Relaxed structures from a DFT study of the N vacancy at the I2 stacking fault on (0001) in AlN (P63mc)

They can include metastable forms and reference structures, such as a clean host or a free molecule. Learned potentials proposed many of the starting structures, and made any amorphous part.

A guest at one site (Al120N119, charge +1), relaxed in r2SCAN:
239
Lattice="9.3213 -5.3817 0 0 10.7633 0 -1.5536 -0.8969 24.9637" pbc="T T T"
N 4.66 -2.689 1.858
N 7.769 -2.7 1.854
N 3.099 0.005 1.855
N 6.215 0.001 1.856
N 1.554 2.682 1.854
N 4.662 2.692 1.858
N 7.776 2.696 1.855
N 0 5.381 1.857
N 3.108 5.382 1.856
N 6.223 5.387 1.855
N 1.546 8.078 1.855
Al 6.209 -3.584 2.461
Al 1.598 -0.922 2.467
Al 4.666 -0.899 2.458
Al 7.768 -0.891 2.458
Al 0 1.845 2.467
Al 3.114 1.798 2.461
Al 6.21 1.791 2.458
Al 1.555 4.491 2.458
Al 4.656 4.483 2.458
Al 7.724 4.46 2.467
Al 0 7.169 2.461
Al 3.112 7.173 2.458
N 6.213 -3.586 4.349
N 1.546 -0.892 4.337
N 4.658 -0.895 4.348
N 7.768 -0.9 4.348
N 0 1.785 4.337
N 3.109 1.795 4.349
N 6.217 1.796 4.348
N 1.554 4.482 4.348
N 4.664 4.487 4.348
N 7.776 4.49 4.337
N 0 7.174 4.349
N 3.105 7.178 4.348
Al 4.658 -2.689 4.956
Al 7.761 -2.689 4.957
Al 0 0 4.96
Al 3.113 0.006 4.957
Al 6.215 0 4.955
Al 1.562 2.693 4.957
Al 4.664 2.693 4.956
Al 7.771 2.684 4.957
Al 0 5.379 4.956
Al 3.107 5.382 4.955
Al 6.21 5.388 4.957
Al 1.552 8.066 4.957
N 4.661 -2.691 6.844
N 7.77 -2.692 6.842
N 0 0 6.842
N 3.105 -0.001 6.842
N 6.215 0 6.844
N 1.552 2.69 6.842
N 4.661 2.691 6.844
N 7.768 2.694 6.842
N 0 5.383 6.844
N 3.107 5.382 6.844
N 6.217 5.381 6.842
N 1.554 8.076 6.842
Al 6.215 -3.587 7.45
Al 1.554 -0.896 7.454
Al 4.661 -0.897 7.45
Al 7.768 -0.896 7.45
Al 0 1.794 7.454
Al 3.107 1.794 7.451
Al 6.214 1.794 7.45
Al 1.554 4.485 7.45
Al 4.661 4.485 7.45
Al 7.768 4.485 7.454
Al 0 7.176 7.45
Al 3.108 7.176 7.45
N 6.215 -3.587 9.34
N 1.553 -0.896 9.342
N 4.661 -0.896 9.34
N 7.768 -0.897 9.34
N 0 1.794 9.342
N 3.107 1.794 9.34
N 6.215 1.795 9.34
N 1.554 4.485 9.34
N 4.662 4.486 9.34
N 7.769 4.485 9.342
N 0 7.176 9.34
N 3.107 7.176 9.34
Al 4.661 -2.69 9.943
Al 7.768 -2.69 9.945
Al 0 0 9.947
Al 3.108 0.001 9.945
Al 6.215 0 9.943
Al 1.554 2.691 9.945
Al 4.661 2.691 9.943
Al 7.768 2.691 9.945
Al 0 5.382 9.943
Al 3.108 5.382 9.943
Al 6.214 5.382 9.945
Al 1.554 8.073 9.945
N 4.661 -2.69 11.848
N 7.768 -2.691 11.849
N 3.108 0.001 11.849
N 6.215 0 11.848
N 1.554 2.691 11.849
N 4.661 2.691 11.848
N 7.768 2.691 11.849
N 0 5.382 11.848
N 3.108 5.382 11.848
N 6.215 5.382 11.849
N 1.554 8.073 11.849
N 0 0 11.85
Al 7.768 -4.484 12.46
Al 3.107 -1.794 12.459
Al 6.214 -1.794 12.459
Al 1.554 0.897 12.46
Al 4.661 0.897 12.459
Al 7.768 0.897 12.459
Al 0 3.588 12.459
Al 3.108 3.588 12.459
Al 6.215 3.588 12.459
Al 1.554 6.279 12.459
Al 4.661 6.279 12.459
Al 0 8.97 12.46
N 7.768 -4.485 14.367
N 3.107 -1.793 14.366
N 6.215 -1.794 14.366
N 1.554 0.897 14.367
N 4.661 0.897 14.366
N 7.768 0.897 14.366
N 0 3.588 14.366
N 3.108 3.588 14.366
N 6.215 3.588 14.367
N 1.554 6.279 14.366
N 4.661 6.279 14.366
N 0 8.97 14.367
Al 6.215 -3.588 14.972
Al 1.554 -0.897 14.972
Al 4.661 -0.897 14.971
Al 7.768 -0.897 14.971
Al 0 1.794 14.972
Al 3.108 1.794 14.971
Al 6.215 1.794 14.972
Al 1.554 4.485 14.971
Al 4.661 4.485 14.972
Al 7.768 4.485 14.972
Al 0 7.176 14.972
Al 3.107 7.176 14.971
N 6.215 -3.588 16.87
N 1.553 -0.897 16.87
N 4.661 -0.897 16.869
N 7.768 -0.896 16.869
N 0 1.794 16.87
N 3.107 1.794 16.869
N 6.215 1.795 16.87
N 1.554 4.485 16.869
N 4.661 4.485 16.87
N 7.768 4.485 16.871
N 0 7.176 16.87
N 3.108 7.176 16.869
Al 7.768 -4.484 17.459
Al 3.108 -1.794 17.458
Al 6.215 -1.793 17.458
Al 1.554 0.897 17.458
Al 4.661 0.897 17.458
Al 7.768 0.897 17.458
Al 0 3.588 17.458
Al 3.107 3.588 17.458
Al 6.215 3.588 17.459
Al 1.554 6.279 17.458
Al 4.661 6.279 17.458
Al 0 8.97 17.459
N 7.768 -4.485 19.363
N 3.107 -1.793 19.359
N 6.214 -1.794 19.359
N 1.554 0.897 19.36
N 4.661 0.897 19.359
N 7.768 0.897 19.36
N 0 3.588 19.359
N 3.108 3.588 19.359
N 6.215 3.589 19.363
N 1.554 6.279 19.359
N 4.661 6.279 19.36
N 0 8.97 19.363
Al 6.214 -3.586 19.944
Al 1.555 -0.896 19.944
Al 4.661 -0.896 19.944
Al 7.768 -0.897 19.944
Al 0.001 1.795 19.944
Al 3.108 1.795 19.944
Al 6.214 1.793 19.944
Al 1.554 4.485 19.944
Al 4.66 4.486 19.944
Al 7.768 4.485 19.946
Al 0.001 7.175 19.944
Al 3.107 7.176 19.944
N 6.215 -3.587 21.85
N 1.554 -0.897 21.85
N 4.661 -0.896 21.847
N 7.768 -0.897 21.847
N 0 1.794 21.85
N 3.108 1.795 21.847
N 6.214 1.795 21.85
N 1.554 4.485 21.847
N 4.661 4.485 21.85
N 0 7.176 21.85
N 3.107 7.176 21.847
N 7.768 4.485 21.86
Al 7.768 -4.478 22.422
Al 3.109 -1.794 22.431
Al 6.214 -1.791 22.431
Al 1.556 0.899 22.43
Al 4.659 0.896 22.431
Al 7.768 0.895 22.43
Al 0.001 3.59 22.431
Al 3.106 3.588 22.431
Al 6.209 3.585 22.422
Al 1.555 6.278 22.431
Al 4.659 6.28 22.43
Al 0.005 8.967 22.422
N 7.768 -4.485 24.347
N 3.106 -1.793 24.334
N 6.215 -1.795 24.334
N 1.555 0.898 24.333
N 4.662 0.898 24.334
N 7.768 0.896 24.333
N 0 3.587 24.334
N 3.109 3.589 24.334
N 6.215 3.589 24.347
N 1.553 6.28 24.334
N 4.66 6.28 24.333
N 0 8.97 24.347
Al 7.768 4.485 24.837
Al 6.205 -3.583 24.918
Al 1.562 -0.89 24.918
Al 4.661 -0.896 24.92
Al 7.768 -0.899 24.922
Al 0.01 1.798 24.918
Al 3.11 1.796 24.922
Al 6.216 1.785 24.918
Al 1.554 4.485 24.92
Al 4.653 4.491 24.918
Al -0.001 7.166 24.918
Al 3.105 7.177 24.922

A guest at one site (Al120N119, charge +1), relaxed in r2SCAN:
239
Lattice="9.3213 -5.3817 0 0 10.7633 0 -1.5536 -0.8969 24.9637" pbc="T T T"
N 3.106 0.01 1.845
N 1.561 2.687 1.845
N 4.652 2.687 1.845
N 4.66 -2.687 1.856
N 7.77 -2.692 1.856
N -0.002 0 1.857
N 6.215 0 1.857
N 7.764 2.69 1.856
N 0.002 5.38 1.856
N 3.106 5.384 1.857
N 6.211 5.38 1.856
N 1.553 8.076 1.856
Al 6.214 -3.587 2.463
Al 1.545 -0.898 2.465
Al 4.668 -0.898 2.465
Al 7.77 -0.898 2.464
Al -0.006 1.789 2.465
Al 3.107 1.794 2.468
Al 6.219 1.788 2.465
Al 1.555 4.492 2.465
Al 4.658 4.492 2.465
Al 7.764 4.484 2.464
Al -0.001 7.176 2.463
Al 3.106 7.179 2.464
N 3.107 1.794 4.35
N 6.214 -3.587 4.351
N 1.555 -0.895 4.35
N 4.658 -0.895 4.35
N 7.767 -0.896 4.352
N 0.002 1.795 4.35
N 6.211 1.795 4.35
N 1.553 4.482 4.35
N 4.66 4.482 4.35
N 7.768 4.485 4.352
N 0 7.176 4.351
N 3.107 7.175 4.352
Al 4.66 -2.691 4.958
Al 7.767 -2.69 4.958
Al 0 0 4.958
Al 3.107 0 4.962
Al 6.214 0 4.958
Al 1.553 2.691 4.962
Al 4.66 2.691 4.962
Al 7.767 2.692 4.958
Al -0.001 5.382 4.958
Al 3.107 5.382 4.958
Al 6.214 5.382 4.958
Al 1.553 8.073 4.958
N 4.66 -2.69 6.848
N 7.768 -2.691 6.848
N 0 0 6.848
N 3.107 0.001 6.85
N 6.214 0 6.848
N 1.554 2.691 6.85
N 4.66 2.691 6.85
N 7.767 2.691 6.848
N 0 5.382 6.848
N 3.107 5.382 6.848
N 6.213 5.382 6.848
N 1.553 8.073 6.848
Al 6.214 -3.588 7.451
Al 1.553 -0.897 7.452
Al 4.661 -0.897 7.452
Al 7.768 -0.897 7.451
Al 0 1.794 7.452
Al 3.107 1.794 7.454
Al 6.214 1.794 7.452
Al 1.553 4.485 7.452
Al 4.66 4.485 7.452
Al 7.767 4.485 7.451
Al 0 7.176 7.451
Al 3.107 7.176 7.451
N 6.214 -3.588 9.344
N 1.553 -0.897 9.345
N 4.66 -0.897 9.345
N 7.768 -0.897 9.344
N 0 1.794 9.345
N 3.107 1.794 9.346
N 6.214 1.794 9.344
N 1.553 4.485 9.344
N 4.661 4.485 9.344
N 7.768 4.485 9.344
N 0 7.176 9.344
N 3.107 7.176 9.344
Al 4.66 -2.691 9.943
Al 7.767 -2.691 9.943
Al 0 0 9.943
Al 3.107 0 9.944
Al 6.214 0 9.943
Al 1.553 2.691 9.944
Al 4.661 2.691 9.944
Al 7.768 2.691 9.943
Al 0 5.382 9.943
Al 3.107 5.382 9.943
Al 6.214 5.382 9.943
Al 1.553 8.072 9.943
N 4.661 -2.691 11.851
N 7.768 -2.691 11.851
N 0 0 11.851
N 3.107 0 11.852
N 6.214 0 11.851
N 1.554 2.691 11.852
N 4.661 2.691 11.851
N 7.768 2.691 11.851
N 0 5.381 11.851
N 3.107 5.381 11.851
N 6.215 5.382 11.851
N 1.554 8.072 11.851
Al 7.768 -4.485 12.457
Al 3.107 -1.794 12.457
Al 6.214 -1.794 12.457
Al 1.554 0.897 12.458
Al 4.661 0.897 12.457
Al 7.768 0.897 12.457
Al 0 3.588 12.457
Al 3.107 3.588 12.457
Al 6.215 3.588 12.457
Al 1.554 6.278 12.457
Al 4.661 6.278 12.457
Al 0 8.969 12.457
N 7.768 -4.485 14.368
N 3.107 -1.794 14.368
N 6.214 -1.794 14.368
N 1.554 0.897 14.369
N 4.66 0.897 14.368
N 7.768 0.897 14.367
N 0 3.587 14.368
N 3.107 3.587 14.368
N 6.215 3.588 14.368
N 1.554 6.278 14.368
N 4.661 6.278 14.367
N 0.001 8.969 14.368
Al 6.214 -3.588 14.968
Al 1.554 -0.897 14.97
Al 4.661 -0.897 14.969
Al 7.768 -0.897 14.968
Al 0 1.794 14.97
Al 3.107 1.794 14.97
Al 6.214 1.794 14.968
Al 1.554 4.484 14.969
Al 4.661 4.485 14.968
Al 7.768 4.484 14.969
Al 0 7.175 14.968
Al 3.107 7.175 14.968
N 6.214 -3.588 16.869
N 1.554 -0.897 16.872
N 4.661 -0.897 16.87
N 7.768 -0.897 16.868
N 0.001 1.793 16.872
N 3.107 1.793 16.873
N 6.214 1.793 16.869
N 1.554 4.484 16.87
N 4.66 4.484 16.869
N 7.768 4.484 16.87
N 0 7.176 16.869
N 3.107 7.176 16.869
Al 7.767 -4.485 17.454
Al 3.108 -1.795 17.453
Al 6.215 -1.794 17.453
Al 1.554 0.897 17.455
Al 4.662 0.896 17.453
Al 7.768 0.897 17.453
Al 0 3.589 17.454
Al 3.107 3.589 17.454
Al 6.214 3.587 17.453
Al 1.554 6.279 17.453
Al 4.661 6.278 17.453
Al -0.001 8.968 17.454
N 7.768 -4.485 19.359
N 3.107 -1.794 19.359
N 6.214 -1.794 19.356
N 1.553 0.897 19.369
N 4.66 0.897 19.359
N 7.768 0.897 19.356
N 0 3.587 19.359
N 3.107 3.587 19.359
N 6.214 3.587 19.356
N 1.553 6.279 19.356
N 4.66 6.279 19.356
N 0 8.969 19.359
Al 6.212 -3.587 19.94
Al 1.553 -0.903 19.931
Al 4.663 -0.898 19.939
Al 7.766 -0.896 19.94
Al -0.005 1.797 19.931
Al 3.112 1.797 19.931
Al 6.216 1.794 19.94
Al 1.553 4.487 19.939
Al 4.662 4.486 19.94
Al 7.765 4.483 19.939
Al -0.001 7.174 19.94
Al 3.107 7.174 19.94
N 6.215 -3.588 21.843
N 4.661 -0.898 21.842
N 7.769 -0.898 21.843
N 6.212 1.793 21.843
N 1.553 4.486 21.842
N 4.659 4.484 21.843
N 7.766 4.484 21.842
N 0 7.177 21.843
N 3.106 7.177 21.843
N 1.553 -0.896 21.856
N 0 1.793 21.856
N 3.106 1.794 21.856
Al 1.553 0.897 22.347
Al 7.759 -4.491 22.427
Al 3.116 -1.798 22.427
Al 6.216 -1.795 22.43
Al 4.668 0.891 22.427
Al 7.767 0.897 22.429
Al 0.001 3.598 22.427
Al 3.105 3.598 22.427
Al 6.212 3.587 22.43
Al 1.553 6.281 22.43
Al 4.66 6.279 22.429
Al -0.01 8.966 22.427
N 7.775 -4.489 24.327
N 3.106 -1.784 24.327
N 6.215 -1.794 24.33
N 4.652 0.893 24.327
N 7.767 0.897 24.328
N 0.007 3.583 24.327
N 3.099 3.583 24.327
N 6.212 3.587 24.33
N 1.553 6.281 24.33
N 4.66 6.279 24.328
N 0 8.979 24.327
Al 6.208 -3.585 24.93
Al 1.553 -0.948 24.939
Al 4.666 -0.9 24.933
Al 7.762 -0.893 24.93
Al -0.045 1.82 24.939
Al 3.151 1.82 24.939
Al 6.219 1.796 24.93
Al 1.553 4.492 24.933
Al 4.665 4.489 24.93
Al 7.761 4.482 24.933
Al -0.001 7.17 24.93
Al 3.107 7.17 24.93
